Relaxed structures: P63/mmc MoTe2(0001) on Fm-3m Li2O(111)

7 cells of MoTe2(0001) on 9 of Li2O(111), with [1-540] along [10-1]; the film is strained by +3.2% and +3.2% in the plane and −1.9% along its normal. The learned potential PET-MAD placed the film on the substrate, for up to three pairs of terminations. DFT then relaxed up to 6 Å on each side of the interface, with the rest of the substrate held and the rest of the film rigid, and the same atoms of each slab alone.

The strained slab of P63/mmc MoTe2(0001) alone (28 Mo and 56 Te atoms), relaxed in r2SCAN+rVV10:
84
Lattice="9.6832 0 0 -4.8416 8.3859 0 0 0 38.4" pbc="T T F"
Te 0.218 1.115 7.036
Te 3.676 2.313 7.036
Te 7.135 3.511 7.036
Te 0.91 4.709 7.036
Te 4.368 5.907 7.036
Te -1.857 7.105 7.036
Te 1.601 8.303 7.035
Mo 2.292 0.717 8.787
Mo 5.75 1.915 8.787
Mo -0.475 3.113 8.787
Mo 2.984 4.311 8.787
Mo 6.442 5.509 8.787
Mo 0.217 6.707 8.787
Mo 3.675 7.905 8.787
Te 0.218 1.115 10.539
Te 3.676 2.313 10.539
Te 7.134 3.511 10.539
Te 0.909 4.709 10.54
Te 4.368 5.907 10.539
Te -1.857 7.105 10.539
Te 1.601 8.303 10.54
Te 2.294 0.72 13.949
Te 5.753 1.918 13.949
Te -0.472 3.116 13.949
Te 2.986 4.314 13.949
Te 6.444 5.512 13.949
Te 0.219 6.71 13.949
Te 3.678 7.908 13.949
Mo 0.218 1.119 15.711
Mo 3.676 2.317 15.711
Mo 7.135 3.515 15.711
Mo 0.91 4.713 15.711
Mo 4.368 5.911 15.711
Mo -1.857 7.109 15.711
Mo 1.601 8.307 15.711
Te 2.294 0.719 17.473
Te 5.752 1.917 17.473
Te -0.472 3.115 17.473
Te 2.986 4.313 17.473
Te 6.444 5.511 17.473
Te 0.219 6.708 17.473
Te 3.677 7.907 17.473
Te 0.215 1.119 20.93
Te 3.673 2.317 20.93
Te 7.132 3.515 20.93
Te 0.907 4.713 20.93
Te 4.365 5.911 20.93
Te -1.86 7.109 20.93
Te 1.598 8.307 20.93
Mo 2.291 0.719 22.692
Mo 5.749 1.917 22.692
Mo -0.476 3.115 22.692
Mo 2.982 4.313 22.692
Mo 6.441 5.511 22.692
Mo 0.216 6.709 22.692
Mo 3.674 7.907 22.692
Te 0.215 1.116 24.454
Te 3.673 2.314 24.454
Te 7.132 3.512 24.454
Te 0.907 4.71 24.454
Te 4.365 5.908 24.454
Te -1.86 7.106 24.454
Te 1.598 8.304 24.454
Te 2.293 0.714 27.824
Te 5.752 1.912 27.824
Te -0.473 3.11 27.824
Te 2.985 4.308 27.824
Te 6.443 5.506 27.824
Te 0.218 6.704 27.824
Te 3.677 7.902 27.824
Mo 0.216 1.113 29.581
Mo 3.674 2.311 29.581
Mo 7.133 3.509 29.581
Mo 0.908 4.707 29.581
Mo 4.366 5.905 29.581
Mo -1.859 7.103 29.581
Mo 1.599 8.301 29.581
Te 2.294 0.712 31.337
Te 5.752 1.91 31.337
Te -0.473 3.107 31.337
Te 2.986 4.305 31.337
Te 6.444 5.503 31.337
Te 0.219 6.701 31.337
Te 3.677 7.899 31.337
